Relaxed structures from a DFT study of an O vacancy near the interface of SiO2 on the polar faces of Al0.25Ga0.75N

They can include metastable forms and reference structures, such as a clean host or a free molecule. Learned potentials proposed many of the starting structures, and made any amorphous part.

A reaction's end (Al20Ga59H8N75O72Si33), relaxed in r2SCAN:
267
Lattice="11.4786 0 0 -0.4415 11.4701 0 0.8757 -0.6175 24.9292" pbc="T T T"
N 2.303 8.83 0.44
N 8.497 7.165 0.494
N 4.627 11.056 0.58
N 9.409 4.147 0.681
N 6.246 4.884 0.743
N 3.3 5.708 0.721
N 0.165 6.437 0.704
N 5.425 7.924 0.685
N 1.04 3.386 0.845
N 10.76 9.555 0.84
N 7.789 10.319 0.842
N 1.886 0.408 0.857
N 10.38 1.124 0.925
N 7.231 1.896 0.862
N 4.141 2.687 0.947
Ga 10.298 7.703 1.233
Ga 4.098 9.293 1.212
Ga 6.797 0.078 1.346
Ga 3.75 0.84 1.306
Ga 11.161 4.69 1.338
Ga 8.036 5.395 1.255
Ga 1.925 7.024 1.266
Ga 7.225 8.508 1.306
Al 1.059 10.059 1.275
Ga 9.02 2.383 1.404
Ga 2.793 3.964 1.426
Al 5.026 6.165 1.375
Al 9.492 10.847 1.434
Al 0.6 1.648 1.454
Ga 5.917 3.161 1.498
N 8.046 5.441 3.243
N 10.285 7.714 3.211
N 4.117 9.22 3.216
N 1.113 9.978 3.193
N 6.785 0.083 3.297
N 3.737 0.849 3.28
N 0.638 1.639 3.317
N 8.986 2.399 3.347
N 11.181 4.683 3.283
N 5.019 6.211 3.277
N 1.983 7.007 3.254
N 7.171 8.477 3.255
N 9.456 10.789 3.306
N 5.921 3.2 3.41
N 2.819 3.99 3.359
Ga 1.961 0.323 3.873
Ga 10.336 1.118 3.928
Ga 4.134 2.648 3.944
Ga 1.042 3.43 3.947
Ga 9.404 4.203 3.925
Al 6.332 4.969 3.923
Al 3.274 5.742 3.906
Ga 0.175 6.474 3.874
Ga 8.526 7.214 3.893
Al 5.435 7.982 3.861
Al 2.393 8.755 3.877
Ga 10.794 9.495 3.857
Ga 7.672 10.269 3.911
Ga 4.585 11.015 3.913
Ga 7.222 1.867 3.966
N 1.954 0.335 5.818
N 6.345 4.967 5.82
N 3.248 5.751 5.809
N 8.539 7.237 5.849
N 5.428 8.021 5.773
N 2.419 8.733 5.805
N 10.792 9.506 5.804
N 10.335 1.108 5.863
N 7.209 1.833 5.902
N 4.132 2.645 5.884
N 1.009 3.441 5.879
N 9.459 4.208 5.872
N 0.201 6.443 5.85
N 7.638 10.304 5.868
N 4.615 11.003 5.88
Al 1.942 6.977 6.419
Al 4.156 9.25 6.446
Ga 1.072 10.026 6.449
Ga 9.448 10.774 6.441
Al 6.782 0.083 6.482
Ga 3.716 0.835 6.473
Ga 0.634 1.618 6.47
Ga 8.998 2.394 6.459
Ga 5.918 3.179 6.492
Ga 2.798 3.954 6.454
Al 11.196 4.69 6.461
Ga 8.101 5.452 6.527
Ga 5.028 6.241 6.498
Ga 10.322 7.738 6.454
Ga 7.19 8.501 6.488
N 1.947 6.955 8.322
N 6.781 0.103 8.379
N 3.694 0.88 8.429
N 0.674 1.574 8.413
N 9.002 2.379 8.377
N 5.893 3.216 8.448
N 2.834 3.912 8.391
N 11.195 4.659 8.351
N 10.301 7.767 8.401
N 4.196 9.226 8.361
N 1.086 10.089 8.415
N 9.459 10.758 8.376
N 8.065 5.429 8.487
N 5.082 6.239 8.494
N 7.15 8.474 8.451
Al 4.142 2.669 8.939
Ga 0.135 6.457 8.943
Ga 2.398 8.755 8.915
Al 1.98 0.362 9.038
Ga 10.329 1.092 8.968
Ga 7.243 1.9 9.041
Ga 1.054 3.388 9.036
Ga 3.295 5.68 9.028
Ga 7.68 10.274 8.993
Ga 4.58 11.036 9.021
Ga 9.439 4.139 9.061
Al 6.339 4.942 9.134
Ga 8.536 7.242 9.088
Al 5.44 8.002 9.144
Ga 10.799 9.534 9.073
N 4.119 2.72 10.778
N 10.338 1.097 10.863
N 0.173 6.484 10.87
N 2.379 8.683 10.852
N 7.713 10.28 10.909
N 2.021 0.38 10.985
N 7.303 1.899 10.99
N 1.02 3.312 10.984
N 9.459 4.07 10.995
N 3.225 5.719 11.014
N 8.558 7.255 11.024
N 4.55 11.016 11.017
N 6.334 4.928 11.094
N 5.359 8.073 11.136
N 10.85 9.569 11.072
Al 1.896 6.95 11.182
Ga 6.814 0.098 11.498
Ga 3.822 0.996 11.501
Al 0.588 1.532 11.539
Ga 11.232 4.673 11.543
Ga 5.855 3.069 11.585
Ga 2.781 3.887 11.649
Ga 8.18 5.427 11.622
Ga 1.197 10.048 11.578
Ga 9.451 10.815 11.551
Al 9.09 2.311 11.683
Ga 10.349 7.74 11.737
Ga 7.232 8.537 11.675
Al 3.96 9.328 11.656
Ga 4.992 6.213 11.799
O 5.058 2.019 13.064
O 2.679 9.744 13.109
O 11.753 0.98 13.163
H 2.821 3.796 13.167
O 6.958 0.001 13.281
H 7.751 2.829 13.299
H 7.867 3.572 13.296
O 11.383 5.198 13.279
H 10.524 7.861 13.256
O 8.678 5.425 13.362
O 7.49 8.941 13.446
O 4.987 6.064 13.629
O 9.085 11.056 13.643
Si 10.24 1.202 13.769
Si 7.504 10.444 14.012
Si 10.062 5.319 14.18
O 3.255 7.697 14.64
Si 5.096 2.288 14.683
Si 3 9.283 14.687
O 6.176 3.503 14.904
O 4.398 10.042 14.906
Si 4.125 6.354 14.96
O 10.021 3.994 15.105
O 3.592 2.652 15.16
O 2.984 5.215 15.204
O 10.083 6.563 15.24
O 10.502 1.513 15.359
O 6.929 10.522 15.538
O 5.566 1.029 15.569
O 1.047 3.306 15.644
Si 2.599 3.758 15.804
O 1.88 9.56 15.824
Si 5.375 10.929 15.845
Si 10.958 2.978 15.925
O 7.703 5.594 15.935
Si 7.021 4.103 16.155
O 5.012 6.567 16.346
Si 8.9 6.683 16.321
O 8.596 8.285 16.531
O 10.9 9.661 16.65
O 8.044 2.996 16.734
Si 0.949 9.397 17.163
O 5.895 4.298 17.301
O 4.908 10.559 17.34
O 2.891 3.826 17.373
Si 9.449 9.409 17.355
O 10.535 3.093 17.497
O 8.594 10.765 17.634
Si 5.527 5.814 17.725
O 9.413 6.212 17.782
O 1.048 7.932 17.901
Si 9.002 2.982 18.057
O 1.419 10.531 18.247
O 6.859 6.347 18.541
Si 3.068 4.625 18.745
O 4.293 5.697 18.748
Si 5.362 -0.459 18.893
O 8.859 1.611 18.876
O 9.85 8.925 18.855
Si 8.455 0.058 18.965
O 8.507 4.185 19.044
O 1.755 5.535 19
Si 8.367 5.805 18.952
O 4.46 0.882 19.082
O 6.882 -0.051 19.179
Si 1.341 7.075 19.276
Si 1.677 -0.372 19.771
O 3.381 3.432 19.779
O 4.439 9.721 19.773
O 2.087 1.181 19.966
O 2.569 7.823 20.01
Si 3.575 1.853 20.057
Si 9.932 9.852 20.195
O 11.185 10.862 20.202
O 8.861 6.492 20.323
O 11.533 6.92 20.267
O 8.648 10.812 20.274
Si 3.26 9.106 20.71
O 2.151 10.279 20.82
Si 10.152 7.136 21.068
O 9.995 8.727 21.334
O 4.356 1.891 21.469
O 5.787 -0.268 22.073
O 3.647 8.647 22.226
Si 5.254 1.156 22.573
O 10.106 6.46 22.572
O 5.352 4.169 23.235
O 1.559 7.308 23.237
O 6.149 8.629 23.155
O 6.458 1.926 23.348
O 11.486 4.272 23.277
O 2.758 4.695 23.342
O 10.207 1.907 23.376
O 8.788 4.096 23.378
O 7.401 6.242 23.397
O 1.553 0.87 23.486
O 4.686 6.597 23.536
Si 2.708 8.372 23.542
Ga 6.023 10.37 23.517
O 8.21 -0.572 23.56
O 8.728 8.318 23.583
O 10.345 10.337 23.613
O 4.133 0.662 23.717
Ga 7.026 3.706 23.722
Ga 1.195 5.567 23.677
Si 8.957 6.731 23.686
O 2.02 9.858 23.663
Si 10.217 3.452 23.793
Si 4.209 5.065 23.848
Si 6.154 7.229 23.837
Ga 11.289 0.582 23.874
Si 2.727 -0.058 24.024
Si 8.871 9.848 23.998
H 1.946 2.759 24.748
H 11.58 9.028 24.748
H 8.071 1.251 24.766
H 5.105 2.112 24.862

A reaction's end (Al20Ga59H8N75O72Si33), relaxed in r2SCAN:
267
Lattice="11.4786 0 0 -0.4415 11.4701 0 0.8757 -0.6175 24.9292" pbc="T T T"
N 2.289 8.834 0.444
N 8.486 7.171 0.493
N 4.615 11.055 0.58
N 9.394 4.148 0.68
N 6.232 4.886 0.743
N 3.285 5.71 0.717
N 0.15 6.439 0.701
N 5.414 7.925 0.681
N 1.023 3.386 0.845
N 10.746 9.557 0.843
N 7.776 10.319 0.838
N 1.868 0.407 0.861
N 10.365 1.126 0.926
N 7.215 1.896 0.864
N 4.121 2.689 0.948
Ga 10.284 7.707 1.234
Ga 4.085 9.291 1.211
Ga 6.783 0.076 1.348
Ga 3.733 0.84 1.304
Ga 11.145 4.692 1.337
Ga 8.022 5.398 1.252
Ga 1.911 7.025 1.265
Ga 7.21 8.509 1.305
Al 1.042 10.059 1.284
Ga 9.004 2.384 1.404
Ga 2.775 3.968 1.425
Al 5.01 6.167 1.373
Al 9.477 10.848 1.434
Al 0.584 1.649 1.457
Ga 5.899 3.161 1.496
N 8.026 5.443 3.238
N 10.266 7.718 3.212
N 4.095 9.219 3.214
N 1.09 9.98 3.203
N 6.764 0.08 3.3
N 3.712 0.848 3.278
N 0.616 1.639 3.32
N 8.965 2.399 3.347
N 11.161 4.683 3.283
N 4.995 6.213 3.273
N 1.963 7.007 3.253
N 7.149 8.479 3.254
N 9.436 10.79 3.306
N 5.898 3.199 3.408
N 2.795 3.991 3.358
Ga 1.938 0.325 3.883
Ga 10.315 1.117 3.931
Ga 4.108 2.646 3.941
Ga 9.383 4.204 3.923
Al 6.309 4.971 3.914
Al 3.252 5.741 3.907
Ga 0.154 6.476 3.873
Ga 8.505 7.216 3.888
Al 5.412 7.982 3.862
Al 2.371 8.754 3.88
Ga 10.77 9.499 3.868
Ga 7.656 10.267 3.913
Ga 4.558 11.014 3.909
Ga 7.2 1.868 3.963
Ga 1.021 3.428 3.95
N 1.923 0.339 5.832
N 6.314 4.971 5.807
N 3.221 5.747 5.811
N 0.175 6.446 5.847
N 8.513 7.239 5.839
N 5.401 8.021 5.775
N 2.392 8.731 5.808
N 10.759 9.513 5.82
N 10.308 1.107 5.865
N 7.179 1.831 5.899
N 4.098 2.64 5.879
N 0.983 3.433 5.883
N 9.433 4.21 5.87
N 7.62 10.3 5.871
N 4.578 10.999 5.873
Al 1.916 6.975 6.42
Al 6.747 0.071 6.459
Ga 3.689 0.835 6.484
Ga 0.596 1.616 6.491
Ga 8.972 2.393 6.453
Ga 5.879 3.186 6.474
Ga 2.769 3.949 6.463
Al 11.176 4.691 6.454
Ga 8.068 5.458 6.511
Ga 4.999 6.239 6.502
Ga 10.291 7.737 6.454
Ga 7.165 8.496 6.489
Al 4.128 9.248 6.45
Ga 1.046 10.026 6.454
Ga 9.421 10.786 6.468
N 6.735 0.071 8.341
N 11.184 4.66 8.336
N 1.919 6.95 8.321
N 3.661 0.877 8.447
N 0.617 1.567 8.446
N 8.96 2.386 8.372
N 5.844 3.227 8.42
N 2.799 3.905 8.402
N 10.264 7.765 8.401
N 4.164 9.221 8.368
N 1.057 10.087 8.418
N 9.427 10.787 8.421
N 8.025 5.441 8.46
N 5.05 6.233 8.498
N 7.121 8.466 8.452
Ga 0.107 6.459 8.941
Ga 2.366 8.747 8.917
Ga 10.273 1.135 9.037
Ga 7.17 1.879 8.957
Al 4.112 2.671 8.958
Ga 9.41 4.171 9.008
Ga 3.264 5.675 9.038
Ga 7.63 10.268 8.984
Ga 4.553 11.028 9.035
Al 1.939 0.36 9.055
Ga 1.024 3.38 9.057
Al 6.316 4.937 9.134
Ga 8.502 7.233 9.108
Al 5.411 7.995 9.147
Ga 10.772 9.526 9.064
N 4.096 2.72 10.8
N 7.179 1.84 10.851
N 9.448 4.125 10.909
N 0.14 6.489 10.864
N 2.34 8.674 10.85
N 7.668 10.265 10.905
N 1.971 0.379 10.997
N 10.218 1.184 11.003
N 0.991 3.282 11.008
N 3.196 5.71 11.03
N 8.522 7.242 11.046
N 6.328 4.916 11.095
N 5.33 8.063 11.137
N 10.814 9.577 11.065
N 4.527 10.997 11.05
Al 1.862 6.94 11.196
Ga 9.41 10.826 11.427
Ga 6.792 0.094 11.545
Ga 3.793 0.988 11.487
Ga 11.207 4.67 11.511
Al 0.534 1.518 11.615
Al 8.827 2.457 11.583
Ga 5.867 3.054 11.604
Ga 1.164 10.043 11.591
Ga 2.754 3.875 11.672
Ga 8.172 5.39 11.69
Ga 7.203 8.525 11.692
Al 3.924 9.304 11.652
Ga 4.984 6.195 11.792
Ga 10.307 7.727 11.754
H 8.106 3.013 12.906
O 5.129 1.97 13.055
O 2.633 9.717 13.099
O 11.801 0.783 13.212
H 2.811 3.775 13.19
O 11.501 5.124 13.25
O 7.241 0.086 13.289
H 10.564 7.871 13.262
O 8.839 5.476 13.368
O 7.463 8.939 13.456
H 9.536 1.805 13.585
O 5.052 6.056 13.623
Si 7.566 10.404 14.106
O 9.204 10.862 14.06
Si 10.482 0.829 14.155
Si 10.195 5.21 14.181
O 3.397 7.755 14.639
Si 5.24 2.305 14.655
Si 3.023 9.315 14.672
O 6.375 3.48 14.796
O 4.353 10.198 14.837
O 10.17 3.805 15.013
Si 4.228 6.393 14.965
O 3.756 2.738 15.147
O 3.071 5.282 15.247
O 10.29 6.4 15.304
O 5.678 1.075 15.599
O 10.887 1.36 15.631
O 6.866 10.443 15.578
O 1.195 3.345 15.671
Si 2.743 3.803 15.818
O 1.927 9.544 15.833
O 7.853 5.566 15.906
Si 5.352 10.959 15.859
Si 11.136 2.948 15.982
Si 7.158 4.083 16.083
O 5.133 6.6 16.337
Si 9.061 6.619 16.316
O 8.744 8.226 16.464
O 10.976 9.672 16.643
O 8.163 2.983 16.712
O 5.991 4.292 17.193
Si 1.013 9.399 17.177
Si 9.525 9.376 17.32
O 4.819 10.577 17.331
O 3.025 3.82 17.389
O 10.639 3.166 17.521
O 8.643 10.718 17.573
Si 5.636 5.792 17.686
O 9.518 6.184 17.805
O 1.1 7.939 17.924
Si 9.099 2.976 18.046
O 1.482 10.541 18.249
O 6.959 6.312 18.515
O 4.417 5.674 18.731
O 8.963 1.572 18.814
Si 3.166 4.636 18.754
O 9.904 8.899 18.828
Si 5.379 -0.442 18.884
Si 8.505 0.031 18.895
O 8.577 4.152 19.05
O 1.857 5.556 18.991
Si 8.454 5.774 18.953
O 6.923 -0.051 19.07
O 4.511 0.913 19.118
Si 1.405 7.079 19.292
Si 1.708 -0.359 19.768
O 3.424 3.453 19.811
O 4.48 9.75 19.793
O 2.111 1.198 19.955
O 2.625 7.841 20.027
Si 3.598 1.871 20.077
Si 9.968 9.834 20.163
O 8.666 10.775 20.215
O 11.21 10.86 20.173
O 8.928 6.464 20.329
O 11.599 6.9 20.287
Si 3.297 9.134 20.728
O 2.179 10.301 20.827
Si 10.208 7.125 21.075
O 10.041 8.721 21.313
O 4.339 1.897 21.509
O 5.796 -0.257 22.072
O 3.66 8.679 22.252
Si 5.249 1.153 22.592
O 10.133 6.469 22.589
O 5.347 4.175 23.231
O 1.566 7.304 23.227
O 6.158 8.63 23.151
O 11.482 4.264 23.28
O 2.751 4.697 23.337
O 6.446 1.927 23.372
O 10.195 1.907 23.375
O 8.779 4.097 23.373
O 7.405 6.248 23.394
O 1.547 0.876 23.488
O 4.683 6.601 23.532
Si 2.699 8.38 23.548
Ga 6.017 10.367 23.517
O 8.204 -0.566 23.558
O 8.736 8.325 23.565
O 10.339 10.344 23.612
O 4.131 0.634 23.729
Ga 7.018 3.71 23.725
Ga 1.186 5.568 23.674
Si 8.961 6.741 23.682
O 1.989 9.856 23.667
Si 10.207 3.452 23.791
Si 4.201 5.068 23.843
Si 6.152 7.229 23.832
Ga 11.281 0.587 23.875
Si 2.711 -0.063 24.029
Si 8.865 9.853 23.994
H 1.928 2.757 24.749
H 8.053 1.249 24.768
H 11.57 9.033 24.751
H 5.09 2.118 24.864

A reaction's end (Al20Ga59H8N75O72Si33), relaxed in r2SCAN:
267
Lattice="11.4786 0 0 -0.4415 11.4701 0 0.8757 -0.6175 24.9292" pbc="T T T"
N 8.459 7.201 0.509
N 2.259 8.863 0.452
N 4.587 11.078 0.586
N 9.361 4.178 0.69
N 3.254 5.742 0.727
N 0.118 6.471 0.705
N 5.389 7.953 0.69
N 6.201 4.919 0.752
N 10.716 9.589 0.845
N 7.749 10.341 0.831
N 1.833 0.432 0.868
N 10.334 1.153 0.927
N 7.182 1.925 0.869
N 0.991 3.42 0.852
N 4.088 2.726 0.961
Ga 10.254 7.74 1.24
Ga 4.055 9.319 1.221
Ga 6.756 0.104 1.347
Ga 3.703 0.872 1.3
Ga 11.111 4.726 1.343
Ga 7.99 5.43 1.261
Ga 1.878 7.057 1.269
Ga 7.18 8.539 1.315
Al 1.01 10.089 1.293
Ga 8.971 2.413 1.402
Ga 2.74 4.005 1.436
Al 4.978 6.2 1.383
Al 9.444 10.878 1.437
Al 0.551 1.681 1.458
Ga 5.867 3.194 1.504
N 7.984 5.49 3.246
N 10.227 7.763 3.216
N 4.056 9.264 3.222
N 1.052 10.023 3.206
N 6.724 0.125 3.3
N 3.677 0.892 3.278
N 0.579 1.685 3.321
N 8.926 2.444 3.347
N 11.122 4.734 3.289
N 4.956 6.262 3.283
N 1.924 7.058 3.254
N 7.107 8.525 3.262
N 9.395 10.834 3.31
N 5.86 3.246 3.415
N 2.759 4.043 3.369
Ga 1.902 0.368 3.88
Ga 10.276 1.164 3.926
Ga 4.069 2.69 3.941
Ga 0.981 3.477 3.948
Ga 9.341 4.251 3.92
Al 6.266 5.02 3.92
Al 3.21 5.799 3.914
Ga 0.119 6.53 3.878
Ga 8.466 7.266 3.891
Al 5.37 8.033 3.877
Al 2.332 8.804 3.889
Ga 10.734 9.544 3.87
Ga 7.611 10.314 3.917
Ga 4.519 11.059 3.919
Ga 7.16 1.913 3.962
N 1.881 0.391 5.824
N 6.262 5.032 5.814
N 3.171 5.827 5.817
N 8.464 7.303 5.841
N 5.348 8.087 5.793
N 2.345 8.799 5.813
N 10.718 9.568 5.815
N 10.262 1.168 5.86
N 7.133 1.892 5.9
N 4.053 2.699 5.88
N 0.939 3.501 5.88
N 9.384 4.271 5.868
N 0.137 6.518 5.851
N 7.563 10.361 5.871
N 4.532 11.056 5.887
Ga 8.925 2.453 6.444
Ga 2.732 4.026 6.441
Al 11.129 4.767 6.435
Al 1.873 7.06 6.449
Ga 9.372 10.834 6.441
Al 6.698 0.136 6.469
Ga 3.637 0.892 6.489
Ga 0.562 1.673 6.466
Ga 5.833 3.245 6.472
Ga 8.017 5.524 6.503
Ga 4.948 6.306 6.513
Ga 10.242 7.799 6.46
Ga 7.114 8.558 6.497
Al 4.066 9.31 6.482
Ga 1 10.083 6.472
N 11.125 4.761 8.314
N 6.682 0.166 8.358
N 3.601 0.949 8.447
N 0.586 1.645 8.413
N 8.912 2.454 8.375
N 5.794 3.296 8.425
N 2.767 4.01 8.371
N 1.871 7.069 8.36
N 10.2 7.831 8.401
N 4.084 9.297 8.409
N 0.988 10.163 8.427
N 9.366 10.838 8.374
N 7.968 5.512 8.456
N 4.996 6.312 8.509
N 7.064 8.54 8.462
Ga 10.25 1.16 8.945
Al 4.046 2.747 8.934
Ga 0.064 6.556 8.95
Ga 7.116 1.966 8.963
Ga 0.987 3.484 8.963
Ga 9.362 4.257 8.964
Ga 7.582 10.348 8.979
Ga 4.494 11.105 9.049
Al 1.882 0.419 9.075
Al 6.259 5.016 9.126
Ga 3.201 5.777 9.056
Ga 8.446 7.302 9.114
Ga 2.28 8.872 9.057
Ga 10.704 9.598 9.079
Al 5.349 8.077 9.164
N 4.018 2.803 10.772
N 10.222 1.209 10.886
N 7.172 1.986 10.915
N 0.963 3.453 10.876
N 9.389 4.186 10.89
N 11.565 6.592 10.874
N 7.589 10.371 10.886
N 1.886 0.492 11.005
N 3.132 5.834 11.05
N 2.206 8.858 11.029
N 10.674 9.633 11.021
N 4.48 11.103 11.042
N 6.272 4.986 11.087
N 8.452 7.285 11.071
N 5.28 8.146 11.143
Al 8.922 2.455 11.298
Al 1.798 7.087 11.264
Ga 11.171 4.771 11.444
Ga 6.722 0.191 11.536
Ga 3.704 1.063 11.482
Al 0.507 1.736 11.454
Ga 5.743 3.15 11.549
Ga 9.33 10.895 11.5
Ga 2.687 3.985 11.643
Ga 8.108 5.458 11.695
Ga 10.246 7.833 11.745
Ga 7.144 8.62 11.663
Al 3.881 9.411 11.732
Ga 4.933 6.287 11.793
Ga 0.871 10.261 11.937
O 5.088 1.959 12.98
O 11.659 1.577 13.128
H 8.501 1.994 13.157
H 2.744 3.789 13.153
O 11.432 5.052 13.205
O 7.314 0.252 13.253
H 9.016 2.556 13.271
H 10.431 7.848 13.272
O 3.127 9.722 13.322
O 8.728 5.064 13.373
O 7.522 9.084 13.401
O 5.099 6.034 13.606
O 9.336 11.038 13.593
Si 11.37 0.235 13.979
Si 7.706 10.561 13.994
Si 10.148 4.939 14.147
Si 5.254 2.134 14.602
O 6.464 3.24 14.781
O 3.336 7.543 14.789
Si 3.289 9.147 14.835
O 10.203 3.458 14.862
Si 4.288 6.25 14.986
O 3.807 2.564 15.162
O 3.185 5.084 15.225
O 4.762 9.655 15.234
O 10.261 6.13 15.258
O 5.597 0.805 15.428
O 11.175 0.958 15.462
O 1.257 3.163 15.545
O 7.191 10.615 15.531
Si 11.241 2.588 15.777
Si 2.782 3.634 15.794
O 2.095 9.502 15.895
Si 5.615 10.819 15.935
O 7.904 5.344 15.96
Si 7.206 3.855 16.097
O 5.26 6.412 16.319
Si 9.111 6.423 16.333
O 8.841 8.041 16.491
O 8.203 2.743 16.714
O 11.042 9.546 16.662
O 6.02 4.071 17.182
Si 1.109 9.329 17.184
O 10.732 2.82 17.318
O 2.983 3.689 17.378
Si 9.601 9.2 17.37
O 5.242 10.632 17.477
Si 5.735 5.594 17.669
O 8.632 10.473 17.698
O 9.635 6.017 17.805
Si 9.242 2.736 17.976
O 1.189 7.884 17.966
O 1.542 10.499 18.239
O 7.074 6.048 18.526
Si 3.21 4.538 18.714
O 4.489 5.54 18.681
O 9.149 1.373 18.813
O 10.035 8.74 18.869
Si 5.554 -0.467 19.039
Si 8.609 -0.126 19.018
O 8.788 3.938 18.991
O 1.939 5.496 18.975
Si 8.593 5.555 18.952
O 4.599 0.838 19.202
Si 1.497 7.007 19.323
O 7.059 -0.047 19.396
Si 1.786 -0.42 19.758
O 3.481 3.383 19.79
O 4.592 9.671 19.837
O 2.157 1.144 19.941
Si 3.64 1.814 20.097
O 2.712 7.774 20.066
Si 10.1 9.684 20.201
O 11.31 10.741 20.193
O 9.056 6.262 20.329
O 11.707 6.764 20.335
O 8.797 10.61 20.314
Si 3.378 9.082 20.752
O 2.283 10.266 20.807
Si 10.298 6.979 21.098
O 10.164 8.572 21.344
O 4.319 1.899 21.553
O 5.757 -0.256 22.102
O 3.677 8.668 22.301
Si 5.235 1.16 22.631
O 10.145 6.404 22.641
O 1.539 7.328 23.239
O 6.177 8.639 23.153
O 5.316 4.17 23.254
O 11.487 4.242 23.302
O 2.729 4.729 23.342
O 6.438 1.934 23.397
O 10.158 1.918 23.391
O 8.755 4.102 23.379
O 7.403 6.266 23.408
O 1.527 0.902 23.491
O 4.686 6.607 23.538
O 8.762 8.339 23.544
Ga 6 10.37 23.535
O 8.182 -0.552 23.558
Si 2.672 8.402 23.565
O 10.32 10.367 23.597
Ga 6.996 3.725 23.739
Ga 1.158 5.587 23.681
Si 8.959 6.756 23.696
O 1.972 9.884 23.655
O 4.114 0.656 23.769
Si 10.183 3.464 23.802
Si 6.147 7.243 23.842
Ga 11.26 0.608 23.874
Si 4.181 5.087 23.854
Si 2.686 -0.04 24.037
Si 8.849 9.87 23.984
H 8.015 1.282 24.772
H 1.895 2.797 24.756
H 11.538 9.065 24.752
H 5.05 2.165 24.877
